Relaxed structures: P63/mmc InSe(0001) on P-3m1 La2O2Se(0001)

1 cell of InSe(0001) on 1 of La2O2Se(0001), with [2-1-10] along [11-20]; the film is strained by +1.2% and +1.2% in the plane and −0.7% along its normal. The learned potential PET-MAD placed the film on the substrate, for up to three pairs of terminations. DFT then relaxed up to 6 Å on each side of the interface, with the rest of the substrate held and the rest of the film rigid, and the same atoms of each slab alone.

The interface (6 In, 6 La, 6 O and 9 Se atoms), relaxed in r2SCAN+rVV10:
27
Lattice="4.074 0 0 -2.037 3.5282 0 0 0 57.6" pbc="T T F"
O -0.002 2.351 6.564
La 2.034 1.176 7.108
Se -0.001 0.003 9.189
La 0 2.352 11.262
O 2.037 1.176 11.892
O 0 2.352 13.662
La 2.037 1.176 14.293
Se 0 0 16.354
La 0 2.352 18.415
O 2.037 1.176 19.045
O 0 2.352 20.815
La 2.037 1.176 21.451
Se 4.073 0 23.506
La -0.001 2.353 25.573
O 2.036 1.177 26.136
Se -0.003 2.359 28.948
In 2.034 1.183 30.162
In 2.031 1.183 32.952
Se -0.006 2.358 34.187
Se 2.031 1.184 37.309
In -0.006 2.36 38.552
In -0.006 2.36 41.346
Se 2.03 1.184 42.587
Se -0.007 2.358 45.708
In 2.03 1.182 46.95
In 2.036 1.191 49.75
Se -0.001 2.365 50.993

The strained slab of P63/mmc InSe(0001) alone (6 In and 6 Se atoms), relaxed in r2SCAN+rVV10:
12
Lattice="4.074 0 0 -2.037 3.5282 0 0 0 35.84" pbc="T T F"
Se -0.007 2.364 6.876
In 2.029 1.189 8.121
In 2.024 1.181 10.918
Se -0.013 2.358 12.158
Se 2.023 1.183 15.28
In -0.014 2.359 16.523
In -0.014 2.36 19.317
Se 2.023 1.184 20.558
Se -0.015 2.357 23.679
In 2.022 1.181 24.921
In 2.028 1.19 27.721
Se -0.008 2.364 28.964
